Relaxed structures: amorphous Ta78Ti17Hf5 oxide

A learned potential made each cell by melting and quenching, and DFT then relaxed it at 0 K.

A cell of the glass, with its volume free (HfO72Ta24Ti5), relaxed in r2SCAN+rVV10:
102
Lattice="11.2249 0 0 0 11.2249 0 0 0 11.2249" pbc="T T T"
O 6.02 5.724 0.07
O 10.654 8.133 0.103
O 7.615 3.401 0.336
O 7.763 7.549 0.35
O 2.07 10.175 0.517
O 11.005 1.323 0.621
O 8.431 9.791 0.63
Ta 7.803 5.41 0.71
Ta 4.317 7.125 0.783
O 6.479 1.113 0.878
Ta 4.478 1.368 0.896
Ta 9.59 0.135 1.108
O 3.036 2.617 1.106
O 3.948 5.212 1.261
O 2.676 7.655 1.301
Ta 9.341 8.173 1.511
O 9.213 6.293 1.803
O 10.57 9.898 1.936
Ta 7.387 2.561 2.06
Hf 1.39 9.247 2.142
O 8.487 0.898 2.348
O 5.328 2.825 2.278
Ti 3.723 3.788 2.288
O 5.37 7.78 2.251
O 3.983 0.355 2.357
O 9.311 3.204 2.451
O 7.358 4.659 2.456
O 0.357 7.65 2.983
O 8.69 8.5 3.347
O 1.478 10.897 3.304
O 2.959 9.011 3.492
O 2.685 4.028 3.736
O 7.293 2.735 4.037
Ta 9.021 4.247 3.955
O 10.666 5.2 3.981
Ta 4.737 8.355 3.959
Ta 3.176 11.085 4.067
O 4.969 10.2 4.205
O 3.998 6.551 4.376
Ta 0.413 6.706 4.591
O 2.881 1.657 4.677
O 8.078 5.819 4.766
O 6.413 8.053 4.939
Ta 8.36 7.622 4.987
O 1.721 5.496 5.446
O 9.485 3.247 5.468
Ta 2.811 3.343 5.506
O 10.22 7.437 5.538
Ti 6.454 2.213 5.564
O 4.843 3.433 5.55
O 1.699 7.952 5.613
O 5.15 0.917 5.836
O 2.806 10.669 6.04
Ta 3.254 6.518 6.112
O 4.146 8.407 6.111
O 7.806 1.338 6.409
O 1.289 3.098 6.637
O 7.055 3.714 6.649
O 5.364 6.394 6.78
O 7.966 8.277 6.759
Ti 5.465 4.597 7.027
O 3.485 4.745 6.971
Ta 6.07 8.317 7.04
Ta 2.214 9.19 7.091
Ta 8.856 2.717 7.255
O 5.692 10.085 7.313
Ta 4.449 0.431 7.496
O 3.337 2.057 7.534
O 2.717 7.375 7.846
O 0.509 9.443 7.765
O 9.635 4.447 7.869
O 10.063 1.556 8.144
O 1.249 5.05 8.352
Ta 1.874 3.066 8.504
O 3.277 10.183 8.481
O 5.685 1.248 8.584
O 5.592 4.543 8.813
O 10.945 6.956 8.788
O 7.817 2.681 8.938
O 6.362 7.992 8.915
O 1.452 1.306 9.231
Ta 10.558 5.116 9.342
O 8.982 8.882 9.27
Ta 10.935 8.784 9.512
Ta 1.956 6.433 9.577
O 0.098 3.303 9.702
O 3.085 3.842 9.721
Ta 10.893 1.327 9.9
O 1.69 8.366 9.913
O 6.877 10.755 9.93
Ta 6.936 1.543 10.093
O 10.891 10.618 10.08
O 3.745 6.299 10.203
Ta 7.39 8.995 10.188
Ti 4.74 4.453 10.347
O 9.097 5.282 10.5
Ti 3.234 9.842 10.455
O 4.105 0.242 10.665
O 8.846 1.023 10.66
O 5.304 2.709 10.685
O 0.797 5.705 10.79
O 4.649 8.758 10.942

A cell of the glass, with its volume free (Hf2O69Ta22Ti5), relaxed in r2SCAN+rVV10:
98
Lattice="11.2113 0 0 0 11.2113 0 0 0 11.2113" pbc="T T T"
O 0.005 0.749 0.071
Ta 7.59 1.769 0.14
O 1.483 5.827 0.18
O 8.647 0.087 0.376
O 3.848 10.429 0.49
Ta 1.182 2.32 0.639
Ta 4.041 8.547 0.598
O 7.127 6.318 0.723
O 6.136 0.852 0.769
O 9.391 4.727 1.009
Ta 3.043 5.059 1.237
Ti 4.258 0.777 1.258
O 4.364 3.742 1.445
O 2.525 1.398 1.535
Ta 9.946 0.465 1.644
O 4.077 6.748 1.588
O 8.468 2.298 1.7
O 0.536 7.683 1.694
O 10.856 10.075 1.883
O 10.909 2.147 2.022
O 1.613 3.818 2.027
O 5.598 8.714 2.184
O 2.823 8.726 2.278
Hf 6.896 6.758 2.62
Ta 9.237 3.906 2.744
O 4.781 0.325 2.985
Ta 0.886 9.003 2.977
O 7.909 5.117 3.203
O 2.54 5.699 3.189
O 8.153 8.126 3.323
O 1.467 10.864 3.409
O 9.019 11.194 3.387
Ta 3.639 7.281 3.53
Ti 5.403 9.974 3.508
O 10.772 4.612 3.557
O 5.357 6.497 3.776
Ta 1.403 4.133 4.032
O 8.879 2.657 4.262
O 10.63 9.102 4.326
Ta 8.687 9.586 4.331
O 3.145 3.391 4.442
O 1.852 8.047 4.442
O 4.108 9.085 4.429
O 0.75 2.398 4.666
O 6.736 10.109 4.786
Ta 1.296 0.556 4.984
O 3.038 0.923 5.301
O 3.733 6.929 5.575
O 1.28 5.231 5.658
O 10.65 0.366 5.791
Ta 9.261 1.695 5.797
O 5.458 1.561 5.959
Ta 3.957 2.618 5.988
Ta 2.958 8.787 6.107
O 1.439 10.017 6.081
O 8.936 9.38 6.179
O 7.881 0.729 6.469
O 4.556 4.41 6.464
Ti 10.738 9.363 6.547
O 10.895 7.499 6.756
O 4.385 9.729 6.799
Hf 6.056 10.991 6.869
O 9.46 3.045 7.049
Ti 3.899 5.903 7.142
Ta 0.829 6.135 7.3
O 2.306 7.533 7.407
O 2.814 2.24 7.455
O 5.234 6.822 7.971
O 6.874 9.482 7.987
O 0.133 4.51 8.147
O 10.902 10.056 8.142
O 2.526 5.201 8.265
O 5.126 0.427 8.514
O 10.986 1.427 8.62
O 2.375 10.944 8.621
Ta 9.987 3.064 8.918
O 4.613 3.15 8.876
Ta 6.333 7.998 8.925
Ta 3.569 1.351 9.016
O 0.613 6.63 9.284
O 7.785 7.023 9.405
O 8.981 4.641 9.491
Ta 0.689 11.161 9.467
O 8.595 2.026 9.702
Ti 1.355 4.797 9.779
O 1.902 1.46 10.145
O 0.091 3.472 10.429
O 5.448 8.466 10.499
O 0.487 9.481 10.489
Ta 4.864 3.702 10.64
O 4.216 5.45 10.73
O 4.268 1.788 10.81
O 2.609 8.063 10.799
O 2.51 3.701 10.903
Ta 8.644 5.884 10.862
O 6.719 3.501 10.969
O 9.937 7.2 11.049
Ta 0.614 7.678 10.951

A cell of the glass, with its volume free (HfO72Ta24Ti5), relaxed in r2SCAN+rVV10:
102
Lattice="11.0223 0 0 0 11.0223 0 0 0 11.0223" pbc="T T T"
O 9.072 6.85 0.041
O 3.387 5.44 0.109
O 1.597 3.521 0.357
O 5.262 4.014 0.393
Ta 5.223 6.255 0.358
O 10.463 9.353 0.565
O 10.213 1.892 0.669
Ti 8.474 5.234 0.955
O 1.994 10.429 0.988
O 4.302 1.882 1.263
Hf 2.175 6.497 1.398
O 6.709 5.863 1.524
O 5.711 10.304 1.514
Ta 3.717 0.14 1.574
O 0.095 6.444 1.729
Ta 9.749 8.032 1.662
O 8.115 8.985 1.659
O 7.048 2.693 1.879
O 4.186 7.044 1.859
O 9.581 4.132 1.963
O 8.411 0.461 2.319
Ta 9.689 1.894 2.494
O 1.917 4.99 2.734
O 2.505 1.142 2.807
O 8.745 6.596 2.765
Ti 0.176 4.843 2.934
O 2.219 7.928 2.887
Ta 7.19 10.175 2.892
O 6.207 8.202 3.097
O 10.658 8.814 3.14
O 3.918 9.914 3.091
O 10.759 0.598 3.224
O 0.276 2.948 3.346
Ta 4.253 8.151 3.602
O 6.213 0.671 3.741
Ta 6.673 2.488 3.701
Ta 7.096 6.506 3.688
O 8.665 2.432 4.141
O 7.032 4.636 4.117
Ta 1.328 1.425 4.167
O 4.987 3.16 4.177
O 5.025 6.266 4.235
Ta 1.161 8.838 4.228
O 7.995 9.677 4.534
O 10.848 5.415 4.659
O 1.497 10.571 4.776
O 2.929 8.118 5.142
Ti 5.219 4.697 5.165
O 5.218 8.81 5.274
O 2.458 2.264 5.401
O 7.548 7.174 5.366
O 0.187 7.951 5.533
O 10.868 1.783 5.89
O 7.025 2.288 5.992
Ti 9.003 2.316 6.051
O 3.756 4.469 6.195
Ta 7.483 9.001 6.276
Ta 10.755 5.054 6.48
O 9.243 3.991 6.692
O 6.271 4.975 6.705
Ta 4.004 8.489 6.783
O 7 10.76 6.753
O 1.227 4.124 6.974
Ta 2.887 3.101 7.112
O 0.159 10.271 7.163
O 8.997 8.706 7.321
O 4.541 1.817 7.392
Ta 0.281 8.372 7.418
O 3.871 10.237 7.389
O 9.089 1.232 7.529
O 2.086 8.198 7.505
O 6.089 8.316 7.52
Ta 6.397 1.358 7.58
O 10.635 6.476 7.636
O 4.25 6.768 7.568
Ta 0.004 0.994 7.763
O 2.021 1.363 7.831
Ta 6.104 6.332 7.951
O 7.913 6.664 8.563
O 7.132 2.395 8.945
O 10.973 2.757 8.91
O 5.699 10.928 8.908
Ta 3.639 0.412 8.956
O 3.144 3.718 8.951
O 10.757 8.498 9.276
O 2.316 10.111 9.278
Ti 8.883 7.924 9.376
O 5.655 5.633 9.595
O 0.172 0.322 9.667
O 4.835 2.082 9.907
O 7.815 9.254 9.865
O 2.505 1.514 10.344
Ta 0.606 2.114 10.488
Ta 1.107 9.507 10.607
Ta 6.191 10.032 10.617
O 4.236 10.596 10.716
Ta 3.498 3.329 10.793
O 7.894 4.052 10.81
O 5.594 8.047 10.793
Ta 6.539 2.575 10.856
O 7.016 0.734 10.98
O 1.809 7.835 10.951

A cell of the glass, with its volume free (Hf2O69Ta22Ti5), relaxed in r2SCAN+rVV10:
98
Lattice="10.9622 0 0 0 10.9622 0 0 0 10.9622" pbc="T T T"
O 4.241 8.39 0.179
Ti 10.064 1.659 0.377
O 4.76 5.139 0.394
O 2.549 10.121 0.642
O 5.157 0.33 0.731
Hf 9.963 7.307 0.827
Ti 6.657 1.33 0.966
O 1.865 4.351 1.042
O 0.531 2.102 1.296
O 8.911 8.824 1.545
O 8.754 1.563 1.658
O 9.069 5.704 1.73
Ta 4.33 9.833 1.668
O 6.022 8.982 1.965
O 5.856 2.57 2.123
O 0.435 7.498 2.23
Ti 1.581 3.147 2.522
O 3.089 8.632 2.693
O 7.114 0.312 2.935
Ta 7.686 9.094 2.931
O 6.302 5.097 3.018
O 3.354 3.807 3.056
Ta 8.136 5.406 3.295
O 4.406 10.775 3.327
O 2.12 1.577 3.417
O 8.248 3.367 3.45
Ta 5.115 3.6 3.506
O 7.852 7.297 3.538
Ta 1.557 8.116 3.559
Ta 8.646 1.546 3.721
O 0.394 3.901 3.675
O 10.452 1.196 3.913
O 9.077 9.924 4.063
O 0.943 9.878 4.204
O 2.405 6.635 4.388
Ti 5.699 0.324 4.466
O 5.231 2.052 4.636
O 6.499 9.322 4.584
Ta 1.239 0.788 4.837
O 9.309 5.339 4.88
O 7.558 0.941 5.312
O 5.262 4.513 5.339
O 0.35 7.691 5.31
Ta 10.543 4.037 5.426
Hf 10.138 9.292 5.603
O 9.225 2.639 5.674
O 0.954 2.462 5.841
O 2.599 0.233 6.09
O 5.182 10.513 6.141
O 1.233 4.951 6.191
O 8.55 8.273 6.16
Ta 1.978 6.851 6.272
O 2.811 8.573 6.259
O 10.926 0.027 6.426
O 6.419 6.839 6.37
Ta 6.772 8.77 6.358
Ta 5.3 5.442 6.903
Ta 7.952 1.814 7.071
O 3.545 6.024 7.053
O 3.364 2.909 7.2
Ta 3.68 10.064 7.199
O 6.199 1.632 7.639
Ta 1.558 3.403 7.572
O 10.541 3.936 7.572
O 5.266 8.654 7.644
O 7.425 10.019 7.709
O 8.094 3.507 7.884
O 9.225 6.207 7.899
O 1.009 7.233 7.914
O 5.667 4.021 8.144
O 10.019 9.295 8.058
O 9.07 0.824 8.21
Ta 0.111 0.156 8.411
Ti 4.552 2.197 8.37
O 3.933 0.495 8.524
O 1.009 1.81 8.497
Ta 10.296 7.428 8.771
O 3.424 8.765 8.85
O 1.522 10.045 8.928
O 5.449 6.248 9.05
O 1.885 4.483 9.06
Ta 9.277 4.508 9.054
Ta 8.298 9.997 9.416
Ta 5.162 8.041 9.493
O 4.051 3.307 9.846
O 6.677 8.957 9.906
O 7.693 5.068 10.029
O 8.975 8.236 10.049
Ta 5.934 4.358 10.082
O 10.3 5.939 10.139
O 10.25 0.066 10.208
O 9.781 3.091 10.228
Ta 2.236 8.77 10.375
O 2.556 6.734 10.487
O 0.427 8.209 10.514
O 7.66 0.279 10.614
O 6.551 2.677 10.62
Ta 2.918 4.924 10.646

A cell of the glass, with its volume free (HfO72Ta24Ti5), relaxed in r2SCAN+rVV10:
102
Lattice="11.14 0 0 0 11.14 0 0 0 11.14" pbc="T T T"
O 10.486 0.781 0.145
O 9.121 4.139 0.294
O 5.831 7.4 0.353
O 10.702 7.263 0.477
O 5.348 10.271 0.551
Ta 6.293 0.742 0.683
O 3.18 8.51 0.82
O 1.941 1.609 0.895
Ta 4.47 3.882 1.052
O 8.137 1.534 1.292
O 6.367 3.416 1.428
Ti 5.215 8.624 1.425
O 9.187 10.088 1.664
Ta 8.245 3.482 1.824
Ta 9.895 0.65 2.042
O 4.03 5.304 2.096
O 0.659 8.957 2.151
O 3.924 2.485 2.322
Ta 10.906 7.237 2.359
O 5.982 0.834 2.541
O 10.892 5.259 2.501
O 2.948 10.59 2.577
Ta 2.316 1.257 2.736
O 9.872 2.606 2.724
O 9.104 7.768 2.711
O 6.585 9.134 2.652
O 0.48 0.502 2.771
Ta 2.437 8.746 2.822
O 8.162 5.03 2.898
O 4.27 7.885 2.946
O 1.687 6.905 3.073
Ta 8.292 9.386 3.255
O 1.44 2.752 3.591
O 8.801 0.26 3.717
Ti 4.551 6.059 3.761
Hf 5.438 2.117 3.924
O 7.469 2.827 3.929
Ta 0.131 4.051 3.873
O 5.359 4.22 4.139
O 6.234 6.554 4.317
O 3.546 1.124 4.412
O 10.89 7.486 4.525
Ta 7.247 5.001 4.618
O 2.157 8.85 4.697
Ti 9.036 1.99 4.81
O 9.814 3.651 5.025
O 1.135 5.104 4.966
O 3.399 6.291 5.04
O 8.548 8.908 5.076
Ta 1.582 7.024 5.29
O 6.057 0.937 5.495
O 8.549 6.165 5.499
O 10.485 1.015 5.57
Ti 3.351 0.035 5.944
Ta 9.575 7.622 6.106
O 8.228 1.973 6.419
O 6.923 4.288 6.381
O 4.19 9.623 6.425
O 10.717 9.294 6.56
O 1.671 11.116 6.579
O 0.052 6.512 6.709
O 6.802 9.79 6.807
Ta 10.969 11.043 6.952
Ta 7.025 0.533 7.054
O 3.968 1.257 7.082
O 2.277 7.392 7.084
O 8.878 0.008 7.824
Ti 7.719 3.596 7.803
O 9.523 3.987 7.866
Ta 5.327 9.275 7.924
O 9.25 7.622 8.005
O 6.534 2.073 8.221
O 2.064 4.819 8.262
Ta 1.135 6.462 8.308
O 4.401 3.557 8.477
O 4.879 6.218 8.618
O 5.615 11.055 8.55
O 0.013 0.514 8.813
Ta 4.58 1.766 8.807
O 6.439 8.067 8.845
O 7.342 4.841 9.11
O 3.737 9.16 9.153
O 0.679 8.166 9.278
O 2.822 1.339 9.413
Ta 3.609 5.058 9.418
O 10.714 5.766 9.429
O 8.947 2.237 9.555
Ta 9.222 0.304 9.736
Ta 10.008 3.896 9.703
Ta 6.431 6.397 9.859
O 2.538 6.682 9.915
Ta 9.798 7.694 9.906
O 0.432 2.949 9.971
O 9.596 9.548 10.049
Ta 2.361 8.703 10.267
Ta 1.228 1.14 10.362
O 7.524 0.074 10.468
O 8.209 6.926 10.493
O 1.581 10.38 10.599
O 5.154 1.855 10.782
O 5.258 5.038 10.752
O 3.055 3.927 10.933

A cell of the glass, with its volume free (Hf2O69Ta22Ti5), relaxed in r2SCAN+rVV10:
98
Lattice="10.9448 0 0 0 10.9448 0 0 0 10.9448" pbc="T T T"
O 2.128 1.303 0.06
Ta 0.618 8.366 0.187
O 0.11 10.371 0.296
O 9.354 8.172 0.495
Ta 0.824 4.685 0.586
O 10.132 1.566 0.986
Ta 5.777 3.086 0.953
O 4.142 7.63 1.017
Ta 6.696 10.594 0.981
O 4.806 10.886 1.148
O 7.449 6.998 1.517
Ta 1.052 0.989 1.578
O 7.035 1.579 1.729
O 1.246 2.997 1.735
O 2.554 5.113 1.69
O 8.604 10.422 1.846
O 4.19 2.858 1.934
O 2.107 10.32 1.933
O 1.539 7.701 2.022
O 6.439 4.459 2.117
O 10.799 5.434 2.128
Ta 3.3 6.702 2.439
Ti 8.433 8.545 2.39
O 6.553 9.543 2.568
Ta 8.787 1.299 2.713
Ta 3.76 10.934 2.715
O 2.365 1.393 3.129
O 9.414 3.032 3.073
O 10.046 8.367 3.076
Ta 6.875 5.983 3.164
Ta 2.744 3.424 3.261
O 5.103 6.998 3.324
O 10.639 0.564 3.353
O 5.075 1.122 3.729
Ta 10.291 4.601 3.715
O 3.805 5.019 3.73
O 4.132 9.472 3.725
O 8.504 5.368 3.811
Ti 0.771 7.762 3.8
O 7.471 7.798 3.971
O 1.135 3.991 4.058
O 2.606 7.126 4.209
O 7.946 0.962 4.281
Ti 5.836 8.776 4.376
O 1.055 9.311 4.627
O 10.842 6.35 4.702
O 6.116 5.312 4.872
O 3.282 2.858 5.043
Ta 0.123 10.885 5.149
Ta 6.094 1.058 5.27
Ta 4.264 6.114 5.369
O 6.425 10.115 5.438
O 10.081 4.137 5.702
O 4.932 7.82 5.715
O 1.778 0.546 5.841
O 6.743 2.736 5.889
O 10.308 1.507 6.141
O 9.83 9.883 6.156
O 2.746 5.65 6.443
O 4.634 1.033 6.461
Ti 2.953 1.761 6.486
Ti 10.164 6.019 6.484
Hf 7.075 4.577 6.582
O 8.417 6.121 6.651
O 10.845 7.615 6.984
O 5.247 5.494 7.062
Ta 10.519 2.981 7.198
O 1.506 3.103 7.231
O 8.688 3.596 7.683
O 0.021 5.021 7.948
Ta 9.873 8.951 7.912
Hf 2.063 4.969 8.154
O 2.903 1.254 8.385
O 3.805 3.806 8.487
O 10.267 10.677 8.628
O 6.75 4.406 8.65
O 8.295 8.381 8.753
O 3.399 6.415 9.039
O 10.033 2.281 9.135
Ta 5.115 5.248 9.064
O 4.612 9.433 9.177
O 10.93 8.37 9.375
Ta 8.64 3.978 9.619
Ta 3.248 2.306 9.797
O 5.869 6.9 9.792
O 8.455 5.854 9.892
Ta 4.05 8.04 10.042
O 1.91 3.856 10.065
Ta 9.785 0.652 10.213
O 8.002 0.331 10.417
O 4.981 1.957 10.424
Ta 7.808 7.531 10.456
O 2.294 8.74 10.466
O 7.501 3.158 10.76
O 10.139 4.14 10.814
O 5.019 4.501 10.803
O 0.88 6.412 10.771
O 6.684 9.063 10.88
